Relaxed structures from a DFT study of F on O's site in amorphous In-Ga oxide (In:Ga = 3:1)

They can include metastable forms and reference structures, such as a clean host or a free molecule. Learned potentials proposed many of the starting structures, and made any amorphous part.

A periodic cell (FGa18In54O107, charge +1), relaxed in r2SCAN:
180
Lattice="13.272 0 0 0 13.272 0 0 0 13.272" pbc="T T T"
O 5.875 2.359 0.123
O 8.651 7.346 0.061
O 5.202 12.891 0.215
O 8.596 4.752 0.302
O 9.303 9.848 0.254
O 3.27 2.25 0.44
O 3.679 5.156 0.41
O 11.439 2.734 0.509
O 1.162 6.98 0.548
O 3.572 10.434 0.736
In 12.153 0.552 0.841
O 5.856 7.265 0.83
Ga 12.733 10.683 0.972
In 9.533 11.768 1.004
Ga 7.402 6.144 1.094
In 12.771 4.179 1.241
O 6.436 10.317 1.186
In 6.978 0.794 1.254
O 11.34 5.757 1.269
In 12.56 7.563 1.279
In 4.749 3.621 1.437
In 9.643 2.852 1.535
Ga 9.127 8.606 1.621
O 1.544 3.97 1.688
In 4.94 8.975 1.859
In 4.179 12.154 1.929
O 6.441 4.73 1.964
O 11.351 11.322 2.014
In 2.04 1.832 2.073
In 2.345 5.981 2.116
O 0.038 9.428 2.217
O 10.816 8.149 2.332
O 0.228 0.767 2.43
O 10.628 1.077 2.464
O 8.434 6.91 2.567
O 8.343 12.362 2.636
O 7.984 2.051 2.657
Ga 10.179 6.103 2.703
O 3.227 7.932 2.69
O 5.714 0.145 2.821
O 2.812 0.038 3.017
O 9.428 4.404 2.97
O 3.8 2.731 3.076
O 12.277 3.704 3.163
O 0.517 6.653 3.161
O 8.385 9.421 3.161
In 6.947 10.969 3.291
O 4.845 10.76 3.398
In 7.502 3.939 3.6
O 3.828 5.41 3.641
O 5.966 8.15 3.652
In 11.608 10.061 3.682
In 1.474 8.665 3.751
In 12.127 1.792 3.853
O 1.997 10.718 3.95
In 9.083 0.478 3.986
In 1.028 12.662 4.041
Ga 7.733 7.916 4.17
In 5.029 1.385 4.315
In 12.891 5.139 4.461
O 10.862 6.188 4.463
Ga 3.482 3.873 4.593
In 4.408 7.196 4.58
O 5.956 3.287 4.817
O 12.49 11.789 4.766
O 0.514 1.198 4.977
O 1.642 4.357 5.019
O 13.096 9.094 5.098
In 3.634 11.365 5.093
O 10.718 1.056 5.189
O 7.869 6.094 5.151
O 10.401 9.329 5.17
O 7.514 1.025 5.276
O 2.568 7.668 5.513
O 9.643 12.006 5.517
O 9.09 3.605 5.645
Ga 9.567 5.354 5.564
O 7.096 11.019 5.564
O 3.408 2.347 5.652
O 4.684 13.09 5.748
O 7.976 8.634 5.929
O 12.251 3.544 5.963
In 11.497 7.789 5.981
Ga 9.02 10.304 6.023
Ga 11.3 12.618 6.117
O 13.039 6.345 6.245
Ga 0.261 10.553 6.221
O 1.631 11.897 6.227
In 1.047 2.636 6.288
O 4.254 9.95 6.403
In 7.293 2.825 6.535
F 3.89 5.097 6.503
In 1.828 5.881 6.507
O 5.465 7.369 6.463
In 6.722 12.868 6.483
Ga 6.991 6.395 6.824
In 6.216 9.386 6.811
In 10.505 2.358 6.855
O 10.341 6.111 7.076
O 12.172 11.277 7.281
In 3.922 1.291 7.447
O 6.547 4.642 7.413
O 11.562 0.614 7.528
In 2.982 8.752 7.452
O 5.996 1.528 7.599
In 12.25 4.928 7.7
O 1.101 9.666 7.732
O 1.046 4.218 7.787
O 1.763 1.394 7.889
O 9.326 10.391 7.925
O 11.386 8.533 7.974
O 8.692 2.244 8.091
Ga 4.862 4.503 8.104
O 1.937 7.009 8.211
In 1.544 12.573 8.173
O 7.75 7.035 8.374
O 11.111 3.466 8.527
Ga 11.152 10.362 8.545
O 7.072 12.529 8.474
O 3.594 12.693 8.493
O 3.848 3.119 8.553
O 5.991 10.096 8.764
In 9.845 7.136 8.917
In 0.138 8.119 8.864
O 12.197 6.356 9.276
In 7.181 1.346 9.423
In 1.891 3.102 9.388
O 4.887 5.776 9.394
O 3.774 8.528 9.383
In 11.719 0.424 9.542
In 5.244 12.005 9.497
In 8.651 11.581 9.56
O 10.803 11.766 9.791
In 9.602 3.544 9.886
In 3.027 6.622 10.023
O 0.42 12.555 9.974
In 6.874 6.075 10.124
O 12.379 9.6 10.104
O 0.083 1.981 10.162
Ga 5.311 9.101 10.172
O 7.59 3.225 10.417
O 8.986 5.735 10.412
O 8.504 0.155 10.512
O 5.587 0.51 10.593
O 9.841 8.533 10.6
O 1.962 4.87 10.654
O 1.031 7.49 10.749
O 10.605 1.662 10.862
O 6.481 7.98 11.021
O 2.773 2.244 11.148
In 13.083 5.774 11.092
O 7.635 10.65 11.131
O 11.114 4.457 11.256
O 4.865 10.692 11.251
In 1.324 0.691 11.425
In 0.036 11.004 11.354
Ga 11.443 8.688 11.475
O 1.908 10.131 11.65
In 12.187 2.748 11.781
O 3.725 7.415 11.922
In 8.211 8.836 11.907
O 2.937 12.818 11.943
Ga 9.328 0.649 12.047
O 6.175 5.3 12.028
In 4.399 1.136 12.186
O 11.735 7.051 12.252
Ga 3.329 11.086 12.303
In 7.302 3.531 12.434
In 9.998 5.821 12.427
In 1.911 8.278 12.474
In 2.257 3.813 12.603
O 0.227 4.364 12.55
In 6.48 11.428 12.677
Ga 4.9 6.367 12.825
O 12.435 9.512 12.822
O 10.66 12.975 12.946
O 0.362 1.593 12.978
O 8.649 2.023 13.105
O 0.095 12.051 13.212
O 7.994 12.773 13.206

A periodic cell (FGa18In54O107, charge +1), relaxed in HSE06:
180
Lattice="13.272 0 0 0 13.272 0 0 0 13.272" pbc="T T T"
O 5.869 2.361 0.106
O 8.64 7.361 0.052
O 5.195 12.884 0.198
O 8.571 4.779 0.263
O 9.277 9.857 0.27
O 3.26 2.251 0.423
O 3.672 5.146 0.413
O 11.461 2.708 0.506
O 1.159 6.999 0.577
In 12.167 0.52 0.829
O 5.837 7.248 0.836
O 3.598 10.467 0.76
Ga 12.681 10.632 0.986
In 9.51 11.767 1.021
Ga 7.394 6.137 1.092
In 6.965 0.808 1.242
In 12.77 4.16 1.23
O 6.423 10.313 1.196
O 11.378 5.736 1.285
In 4.739 3.609 1.417
In 12.58 7.535 1.368
In 9.673 2.795 1.522
Ga 9.127 8.584 1.612
O 1.535 3.978 1.662
O 6.436 4.694 1.945
In 4.938 8.976 1.866
In 4.206 12.173 1.939
In 2.033 1.832 2.049
O 11.31 11.272 2.032
In 2.335 5.991 2.122
O 10.791 8.085 2.314
O 0.01 9.426 2.271
O 0.246 0.755 2.412
O 10.658 1.042 2.465
O 8.028 2 2.632
O 8.416 6.876 2.562
Ga 10.173 6.087 2.688
O 3.217 7.95 2.702
O 8.33 12.337 2.659
O 5.676 0.239 2.788
O 9.431 4.369 2.913
O 2.822 0.056 3.007
O 3.752 2.775 3.056
O 12.323 3.675 3.164
O 0.523 6.653 3.184
O 8.373 9.38 3.154
In 6.968 10.927 3.305
O 4.875 10.8 3.413
In 7.528 3.87 3.54
O 3.785 5.436 3.665
O 5.947 8.149 3.656
In 11.627 10.118 3.746
In 12.148 1.767 3.833
In 1.48 8.688 3.776
In 9.121 0.433 3.991
O 2.02 10.736 3.987
In 1.064 12.678 4.056
Ga 7.719 7.897 4.173
In 4.948 1.412 4.293
In 12.863 5.13 4.461
O 10.855 6.162 4.455
Ga 3.395 3.89 4.57
In 4.394 7.208 4.592
O 6.032 3.217 4.774
O 12.53 11.823 4.771
O 0.554 1.229 4.951
O 1.605 4.36 5.049
O 13.112 9.119 5.129
In 3.664 11.366 5.106
O 10.753 1.055 5.185
O 7.883 6.134 5.172
O 10.409 9.302 5.166
O 7.658 1.006 5.351
O 2.564 7.676 5.528
O 9.714 11.96 5.453
O 3.446 2.377 5.636
Ga 9.562 5.377 5.58
O 7.101 11.051 5.574
O 9.107 3.63 5.658
O 4.688 13.109 5.73
O 7.957 8.674 5.917
O 12.244 3.551 5.98
In 11.507 7.794 5.997
Ga 9.029 10.303 6.018
Ga 11.323 12.624 6.115
O 13.024 6.34 6.237
In 0.986 2.649 6.311
Ga 0.288 10.557 6.264
O 1.638 11.903 6.271
O 4.248 9.947 6.413
In 7.312 2.823 6.516
F 3.859 5.123 6.523
In 1.803 5.897 6.518
O 5.47 7.391 6.452
In 6.715 12.898 6.476
In 10.49 2.355 6.848
Ga 6.976 6.399 6.825
In 6.214 9.41 6.808
O 10.346 6.146 7.079
O 12.164 11.271 7.275
In 3.934 1.33 7.439
O 6.527 4.64 7.366
O 11.553 0.616 7.532
In 2.982 8.751 7.467
O 6.003 1.542 7.585
In 12.236 4.934 7.703
O 1.028 4.225 7.798
O 1.105 9.644 7.755
O 1.774 1.421 7.871
O 9.322 10.416 7.917
O 11.387 8.537 7.995
O 8.688 2.254 8.093
Ga 4.861 4.518 8.091
O 1.938 7.012 8.22
In 1.577 12.617 8.19
O 7.744 7.03 8.372
O 3.847 3.137 8.549
O 11.078 3.487 8.503
Ga 11.143 10.368 8.54
O 7.067 12.543 8.468
O 3.616 12.739 8.489
O 5.97 10.122 8.756
In 9.826 7.145 8.917
In 0.137 8.119 8.885
O 12.219 6.346 9.272
In 7.186 1.351 9.414
In 1.899 3.121 9.386
O 4.898 5.784 9.383
O 3.786 8.522 9.385
In 11.725 0.403 9.535
In 5.249 12.033 9.498
In 8.641 11.597 9.558
O 10.789 11.769 9.774
In 9.601 3.529 9.882
In 3.038 6.62 10.019
O 0.435 12.541 9.976
O 0.092 1.981 10.145
In 6.866 6.113 10.132
O 12.392 9.606 10.129
Ga 5.312 9.129 10.168
O 7.615 3.203 10.43
O 8.974 5.746 10.397
O 8.489 0.157 10.52
O 5.576 0.538 10.575
O 9.848 8.532 10.602
O 1.982 4.873 10.656
O 1.024 7.471 10.754
O 10.626 1.625 10.854
O 6.492 8.015 11.011
O 2.772 2.251 11.142
In 13.071 5.76 11.09
O 7.642 10.664 11.14
O 4.866 10.714 11.249
O 11.081 4.418 11.26
In 1.333 0.704 11.393
In 0.066 10.987 11.375
Ga 11.457 8.665 11.476
O 1.92 10.118 11.704
In 12.183 2.728 11.768
O 3.706 7.389 11.926
In 8.228 8.853 11.903
O 2.923 12.819 11.935
Ga 9.325 0.648 12.047
O 6.156 5.299 12.004
In 4.393 1.128 12.176
O 11.709 7.009 12.209
Ga 3.341 11.097 12.325
In 7.297 3.536 12.427
In 9.972 5.822 12.391
O 0.224 4.338 12.525
In 1.896 8.249 12.465
In 2.259 3.822 12.591
In 6.487 11.422 12.694
Ga 4.89 6.353 12.827
O 12.445 9.459 12.839
O 0.337 1.545 12.939
O 10.632 12.976 12.98
O 8.657 2.037 13.089
O 0.044 12 13.23
O 7.978 12.78 13.228

A periodic cell (FGa18In54O107, charge -1), relaxed in r2SCAN:
180
Lattice="13.272 0 0 0 13.272 0 0 0 13.272" pbc="T T T"
O 8.66 7.29 0.012
O 5.867 2.373 0.193
O 3.24 2.454 0.312
O 9.14 9.822 0.294
O 5.189 12.929 0.253
O 8.771 4.636 0.381
O 11.479 2.721 0.51
O 3.603 5.316 0.526
O 1.121 7.06 0.56
O 5.761 7.313 0.745
O 3.452 10.454 0.754
In 12.161 0.52 0.854
Ga 7.292 6.131 0.879
Ga 12.713 10.688 0.958
In 9.516 11.73 1.004
In 12.803 4.19 1.236
O 6.264 10.423 1.25
In 6.967 0.754 1.28
O 11.321 5.781 1.303
In 4.699 3.755 1.432
In 12.548 7.568 1.382
In 9.679 2.828 1.558
Ga 9.101 8.568 1.66
In 2.014 1.921 1.928
O 6.473 4.729 1.923
In 4.905 8.907 1.854
O 1.455 4.002 1.968
O 11.355 11.369 2.01
In 4.198 12.074 1.951
In 2.305 6.005 2.122
O 0.073 9.473 2.197
O 10.839 8.33 2.319
O 0.263 0.799 2.433
O 10.658 1.056 2.465
O 8.44 6.899 2.512
O 8.004 1.979 2.668
Ga 10.079 5.964 2.683
O 3.186 7.949 2.727
O 8.359 12.321 2.652
O 5.768 0.025 2.894
O 2.885 0.127 2.998
O 3.761 2.76 3.017
O 12.115 3.726 3.126
O 9.37 4.311 3.074
O 0.469 6.701 3.165
O 8.302 9.403 3.173
In 6.9 10.991 3.334
O 3.877 5.392 3.521
O 4.804 10.712 3.484
In 7.416 3.844 3.556
O 5.933 8.071 3.648
In 11.589 10.083 3.676
In 1.481 8.707 3.752
In 12.13 1.822 3.859
O 2.012 10.77 3.949
In 9.112 0.432 3.995
In 1.058 12.689 3.998
In 4.755 1.287 4.195
Ga 7.698 7.888 4.178
In 12.876 5.122 4.41
O 10.828 6.184 4.408
Ga 3.498 3.921 4.582
In 4.408 7.104 4.61
O 5.904 3.117 4.759
O 12.534 11.776 4.76
O 1.612 4.37 4.933
O 0.441 1.117 5.035
O 13.108 9.104 5.089
O 10.748 1.032 5.187
O 7.853 6.108 5.152
O 10.393 9.299 5.155
In 3.632 11.334 5.17
O 7.731 1 5.449
O 9.71 11.94 5.437
Ga 9.547 5.339 5.528
O 2.573 7.667 5.514
O 3.318 2.341 5.611
O 7.079 11.039 5.612
O 9.081 3.6 5.707
O 4.654 13.112 5.769
O 12.226 3.516 5.907
In 11.502 7.764 5.937
O 7.953 8.661 5.937
Ga 9.018 10.291 6.008
Ga 11.327 12.609 6.096
In 1.071 2.635 6.188
F 3.87 5.141 6.159
O 13.045 6.327 6.203
Ga 0.288 10.55 6.227
O 1.666 11.886 6.261
In 7.259 2.812 6.519
In 1.848 5.837 6.484
O 5.466 7.38 6.496
O 4.254 9.985 6.54
In 6.689 12.893 6.5
Ga 6.966 6.348 6.844
In 10.464 2.339 6.854
In 6.221 9.374 6.906
O 10.361 6.091 7.027
O 6.472 4.602 7.309
O 12.2 11.281 7.28
In 3 8.651 7.446
In 3.957 1.42 7.452
O 11.461 0.577 7.555
O 6.011 1.516 7.657
O 1.028 4.175 7.663
In 12.245 4.912 7.654
O 1.131 9.618 7.722
O 1.807 1.421 7.85
O 11.39 8.535 7.922
O 9.355 10.427 7.919
O 8.678 2.288 8.159
O 1.886 6.949 8.217
In 1.62 12.595 8.186
O 7.799 6.993 8.362
O 3.908 3.332 8.524
O 11.136 3.444 8.519
Ga 11.181 10.351 8.532
O 7.078 12.483 8.496
O 3.649 12.793 8.54
Ga 5.274 4.477 8.766
In 0.119 8.086 8.84
In 9.879 7.096 8.891
O 5.904 10.034 8.874
O 12.124 6.361 9.245
In 1.863 3.083 9.276
O 3.956 8.159 9.256
In 7.227 1.296 9.459
In 5.255 11.974 9.53
In 11.722 0.435 9.556
In 8.674 11.535 9.589
O 10.869 11.732 9.842
In 9.633 3.51 9.902
O 0.454 12.567 9.951
O 0.074 1.945 10.143
In 2.869 6.574 10.122
O 12.38 9.56 10.066
In 6.925 5.975 10.169
Ga 5.202 9.002 10.301
O 1.545 4.834 10.368
O 9.047 5.679 10.417
O 8.589 0.117 10.504
O 7.627 3.147 10.522
O 9.819 8.539 10.562
O 5.65 0.465 10.666
O 1.006 7.495 10.79
O 10.64 1.673 10.913
O 2.813 2.249 11.013
O 6.491 7.896 11.006
In 13.005 5.744 11.09
O 7.606 10.629 11.146
O 4.037 5.244 11.233
O 11.191 4.44 11.281
O 4.8 10.669 11.282
In 13.191 11.056 11.324
In 1.367 0.722 11.397
Ga 11.423 8.671 11.44
O 1.822 10.208 11.603
In 12.282 2.749 11.81
In 8.19 8.793 11.889
O 3.791 7.841 11.959
O 2.962 12.865 11.975
Ga 9.355 0.628 12.064
In 4.418 1.184 12.206
O 11.717 7.057 12.25
In 2.503 4.057 12.259
Ga 3.255 11.108 12.319
O 6.498 5.44 12.397
In 10.021 5.786 12.448
In 7.361 3.494 12.538
In 1.879 8.378 12.512
O 0.376 4.377 12.605
Ga 4.787 6.386 12.648
In 6.44 11.427 12.686
O 12.306 9.614 12.764
O 0.388 1.536 12.99
O 10.665 12.928 12.95
O 8.657 1.94 13.166
O 0.098 12.058 13.22
O 7.977 12.733 13.209

A periodic cell (FGa18In54O107, charge -1), relaxed in HSE06:
180
Lattice="13.272 0 0 0 13.272 0 0 0 13.272" pbc="T T T"
O 8.65 7.289 0.004
O 5.851 2.373 0.145
O 5.18 12.907 0.214
O 3.215 2.425 0.318
O 8.767 4.635 0.348
O 9.145 9.814 0.307
O 11.48 2.716 0.507
O 3.585 5.282 0.55
O 1.094 7.053 0.611
In 12.163 0.486 0.842
O 5.738 7.285 0.76
O 3.495 10.492 0.769
Ga 7.285 6.12 0.862
Ga 12.685 10.643 0.962
In 9.5 11.72 1.025
In 6.936 0.764 1.237
In 12.792 4.181 1.231
O 6.281 10.385 1.249
O 11.344 5.788 1.341
In 4.693 3.722 1.401
In 9.677 2.772 1.518
In 12.572 7.549 1.515
Ga 9.126 8.541 1.661
In 4.903 8.902 1.846
O 6.465 4.692 1.896
In 2.022 1.936 1.968
O 1.44 4.003 1.97
O 11.345 11.348 2.01
In 4.208 12.109 1.958
In 2.304 6.005 2.145
O 0.09 9.487 2.237
O 10.863 8.386 2.324
O 0.269 0.797 2.406
O 10.665 1.032 2.455
O 8.461 6.865 2.501
O 8.013 1.929 2.624
Ga 10.063 5.884 2.684
O 3.182 7.972 2.738
O 8.359 12.275 2.69
O 5.723 0.118 2.837
O 2.872 0.141 2.994
O 3.763 2.799 3.025
O 9.362 4.234 3.034
O 12.14 3.714 3.136
O 0.489 6.702 3.219
O 8.304 9.359 3.168
In 6.919 10.934 3.336
In 7.417 3.776 3.493
O 4.831 10.767 3.489
O 3.846 5.43 3.564
O 5.926 8.085 3.656
In 11.603 10.103 3.698
In 12.133 1.804 3.828
In 1.502 8.737 3.783
In 9.122 0.408 3.992
O 2.033 10.796 3.986
In 1.064 12.7 3.998
In 4.76 1.325 4.2
Ga 7.695 7.874 4.182
In 12.863 5.112 4.426
O 10.816 6.156 4.4
Ga 3.455 3.949 4.591
In 4.401 7.134 4.625
O 5.966 3.094 4.75
O 12.546 11.802 4.755
O 0.478 1.163 4.985
O 1.594 4.38 4.96
O 13.125 9.127 5.108
O 10.76 1.038 5.172
O 7.87 6.144 5.175
O 10.416 9.302 5.17
In 3.654 11.358 5.178
O 9.728 11.935 5.439
O 7.774 1.001 5.455
O 2.578 7.677 5.539
O 3.341 2.365 5.61
Ga 9.545 5.366 5.559
O 7.074 11.064 5.611
O 9.106 3.627 5.733
O 4.671 13.132 5.749
O 12.237 3.527 5.927
O 7.942 8.698 5.923
In 11.516 7.779 5.957
Ga 9.031 10.294 6.017
Ga 11.337 12.614 6.092
In 1.052 2.65 6.198
F 3.841 5.143 6.191
O 13.036 6.331 6.204
Ga 0.302 10.555 6.262
O 1.661 11.894 6.299
In 7.29 2.822 6.512
In 1.834 5.858 6.502
O 5.477 7.398 6.492
O 4.237 9.971 6.518
In 6.699 12.917 6.488
In 10.476 2.342 6.842
Ga 6.962 6.358 6.853
In 6.212 9.403 6.866
O 10.374 6.132 7.032
O 6.478 4.605 7.3
O 12.185 11.275 7.27
O 11.489 0.591 7.539
In 3.975 1.461 7.45
In 3 8.658 7.472
O 6.024 1.538 7.636
O 1.025 4.187 7.67
In 12.246 4.919 7.657
O 1.13 9.598 7.739
O 1.825 1.454 7.842
O 11.398 8.543 7.944
O 9.345 10.428 7.924
O 8.688 2.272 8.151
O 1.899 6.957 8.24
In 1.644 12.645 8.193
O 7.811 6.995 8.36
O 3.921 3.338 8.547
O 11.107 3.472 8.495
Ga 11.17 10.361 8.532
O 7.073 12.504 8.483
O 3.666 12.824 8.512
Ga 5.294 4.48 8.763
O 5.898 10.078 8.828
In 9.879 7.103 8.899
In 0.118 8.088 8.861
O 12.134 6.357 9.238
In 1.87 3.106 9.277
O 3.955 8.181 9.287
In 7.23 1.304 9.446
In 11.733 0.421 9.536
In 5.255 12.012 9.523
In 8.657 11.547 9.579
O 10.837 11.755 9.804
In 9.631 3.496 9.889
O 0.466 12.548 9.944
O 0.069 1.937 10.118
O 12.383 9.581 10.084
In 6.921 6.008 10.167
In 2.867 6.593 10.16
Ga 5.252 9.043 10.248
O 1.537 4.838 10.377
O 9.037 5.683 10.404
O 8.539 0.104 10.525
O 7.646 3.136 10.513
O 5.618 0.51 10.624
O 9.835 8.535 10.572
O 0.982 7.483 10.802
O 10.639 1.638 10.889
O 2.793 2.253 11.018
O 6.507 7.931 10.99
In 12.989 5.715 11.08
O 7.612 10.627 11.149
O 11.171 4.405 11.268
O 4.006 5.231 11.253
O 4.816 10.68 11.261
In 13.249 11.029 11.337
In 1.361 0.725 11.369
Ga 11.446 8.648 11.444
O 1.848 10.179 11.651
In 12.261 2.724 11.794
In 8.214 8.802 11.889
O 2.947 12.85 11.933
O 3.721 7.786 12.013
Ga 9.351 0.617 12.053
In 4.396 1.167 12.187
O 11.686 7.007 12.195
In 2.482 4.045 12.264
Ga 3.281 11.104 12.325
O 6.485 5.443 12.387
In 9.996 5.78 12.408
In 7.353 3.501 12.512
In 1.822 8.346 12.533
O 0.362 4.348 12.599
Ga 4.754 6.359 12.671
In 6.449 11.399 12.703
O 12.367 9.548 12.77
O 0.324 1.483 12.927
O 10.632 12.927 12.978
O 8.637 1.938 13.132
O 0.06 12.013 13.221
O 7.961 12.717 13.241
